Relaxed crystal structures

UNi2Ge2 (I4/mmm), relaxed in PBEsol:
{"group": "I4/mmm", "cell": {"a": 3.997, "c": 9.63}, "sites": [["U", "2a", 0, 0, 0], ["Ni", "4d", 0, 0.5, 0.25], ["Ge", "4e", 0, 0, 0.3737]]}

NpNi2Ge2 (I4/mmm), relaxed in r2SCAN:
{"group": "I4/mmm", "cell": {"a": 4.042, "c": 9.882}, "sites": [["Np", "2a", 0, 0, 0], ["Ni", "4d", 0, 0.5, 0.25], ["Ge", "4e", 0, 0, 0.3711]]}

PaNi2B2 (I4/mmm), relaxed in r2SCAN:
{"group": "I4/mmm", "cell": {"a": 3.689, "c": 8.569}, "sites": [["Pa", "2a", 0, 0, 0], ["Ni", "4d", 0, 0.5, 0.25], ["B", "4e", 0, 0, 0.3963]]}

ThNi2Be2 (I4/mmm), relaxed in r2SCAN:
{"group": "I4/mmm", "cell": {"a": 3.819, "c": 9.681}, "sites": [["Th", "2a", 0, 0, 0], ["Be", "4d", 0, 0.5, 0.25], ["Ni", "4e", 0, 0, 0.369]]}

ThNi2Be2 (I4/mmm), relaxed in r2SCAN:
{"group": "I4/mmm", "cell": {"a": 3.913, "c": 9.104}, "sites": [["Th", "2a", 0, 0, 0], ["Ni", "4d", 0, 0.5, 0.25], ["Be", "4e", 0, 0, 0.3617]]}

GdNi2B2 (C2/c), relaxed in r2SCAN:
{"group": "C2/c", "cell": {"a": 8.424, "b": 5.339, "c": 6.946, "beta": 128.64}, "sites": [["Gd", "4e", 0, 0.6301, 0.25], ["Ni", "8f", 0.3257, 0.6557, 0.1997], ["B", "8f", 0.6053, 0.576, 0.5272]]}

PaNi2B2 (C2/c), relaxed in r2SCAN:
{"group": "C2/c", "cell": {"a": 8.702, "b": 4.861, "c": 7.091, "beta": 127.03}, "sites": [["Pa", "4e", 0, 0.6037, 0.25], ["Ni", "8f", 0.3043, 0.6333, 0.1961], ["B", "8f", 0.5918, 0.5823, 0.5073]]}

ThNi2B2 (C2/c), relaxed in r2SCAN:
{"group": "C2/c", "cell": {"a": 8.589, "b": 5.466, "c": 7.099, "beta": 129.54}, "sites": [["Th", "4e", 0, 0.6277, 0.25], ["Ni", "8f", 0.324, 0.6515, 0.1951], ["B", "8f", 0.6056, 0.5713, 0.5275]]}

Ni2PdBe2 (P4/mmm), relaxed in r2SCAN:
{"group": "P4/mmm", "cell": {"a": 2.655, "c": 14.242}, "sites": [["Ni", "1a", 0, 0, 0], ["Pd", "2h", 0.5, 0.5, 0.132], ["Be", "2g", 0, 0, 0.2324], ["Ni", "2h", 0.5, 0.5, 0.3225], ["Be", "2g", 0, 0, 0.4109], ["Ni", "1d", 0.5, 0.5, 0.5]]}

MnNi2Be2 (I4mm), relaxed in r2SCAN:
{"group": "I4mm", "cell": {"a": 2.602, "c": 14.407}, "sites": [["Ni", "2a", 0, 0, 0], ["Be", "2a", 0, 0, 0.5846], ["Mn", "2a", 0, 0, 0.1989], ["Ni", "2a", 0, 0, 0.8191], ["Be", "2a", 0, 0, 0.4103]]}

MnNi2Be2 (P4/mmm), relaxed in r2SCAN:
{"group": "P4/mmm", "cell": {"a": 2.616, "c": 14.271}, "sites": [["Ni", "1a", 0, 0, 0], ["Mn", "2h", 0.5, 0.5, 0.1204], ["Be", "2g", 0, 0, 0.2349], ["Ni", "2h", 0.5, 0.5, 0.3198], ["Be", "2g", 0, 0, 0.4092], ["Ni", "1d", 0.5, 0.5, 0.5]]}

UNi2B2 (Pmma), relaxed in r2SCAN:
{"group": "Pmma", "cell": {"a": 5.859, "b": 3.419, "c": 5.708}, "sites": [["U", "2e", 0.25, 0, 0.2908], ["Ni", "2b", 0, 0.5, 0], ["Ni", "2e", 0.25, 0, 0.7895], ["B", "4j", 0.1006, 0.5, 0.621]]}

MnNi2Be2 (P4/mmm), relaxed in r2SCAN:
{"group": "P4/mmm", "cell": {"a": 2.594, "c": 28.71}, "sites": [["Mn", "1a", 0, 0, 0], ["Mn", "1b", 0, 0, 0.5], ["Mn", "2h", 0.5, 0.5, 0.0676], ["Ni", "2h", 0.5, 0.5, 0.1664], ["Ni", "2h", 0.5, 0.5, 0.2567], ["Ni", "2h", 0.5, 0.5, 0.3469], ["Ni", "2h", 0.5, 0.5, 0.4378], ["Be", "2g", 0, 0, 0.1232], ["Be", "2g", 0, 0, 0.2111], ["Be", "2g", 0, 0, 0.302], ["Be", "2g", 0, 0, 0.393]]}

MnNi2Be2 (P4mm), relaxed in r2SCAN:
{"group": "P4mm", "cell": {"a": 2.61, "c": 14.167}, "sites": [["Ni", "1a", 0, 0, 0], ["Be", "1b", 0.5, 0.5, 0.09], ["Ni", "1a", 0, 0, 0.1826], ["Be", "1b", 0.5, 0.5, 0.273], ["Ni", "1a", 0, 0, 0.3642], ["Be", "1b", 0.5, 0.5, 0.4566], ["Ni", "1a", 0, 0, 0.5462], ["Be", "1b", 0.5, 0.5, 0.6356], ["Mn", "1a", 0, 0, 0.7417], ["Mn", "1b", 0.5, 0.5, 0.8775]]}

MnNi2Be2 (P4mm), relaxed in r2SCAN:
{"group": "P4mm", "cell": {"a": 2.604, "c": 28.594}, "sites": [["Ni", "1a", 0, 0, 0], ["Be", "1b", 0.5, 0.5, 0.0453], ["Ni", "1a", 0, 0, 0.091], ["Be", "1b", 0.5, 0.5, 0.1358], ["Ni", "1a", 0, 0, 0.181], ["Be", "1b", 0.5, 0.5, 0.2259], ["Ni", "1a", 0, 0, 0.2709], ["Be", "1b", 0.5, 0.5, 0.3158], ["Ni", "1a", 0, 0, 0.3607], ["Be", "1b", 0.5, 0.5, 0.4055], ["Ni", "1a", 0, 0, 0.4504], ["Be", "1b", 0.5, 0.5, 0.4954], ["Ni", "1a", 0, 0, 0.5404], ["Be", "1b", 0.5, 0.5, 0.5859], ["Ni", "1a", 0, 0, 0.6306], ["Be", "1b", 0.5, 0.5, 0.6736], ["Mn", "1a", 0, 0, 0.7293], ["Mn", "1b", 0.5, 0.5, 0.7974], ["Mn", "1a", 0, 0, 0.8665], ["Mn", "1b", 0.5, 0.5, 0.9384]]}
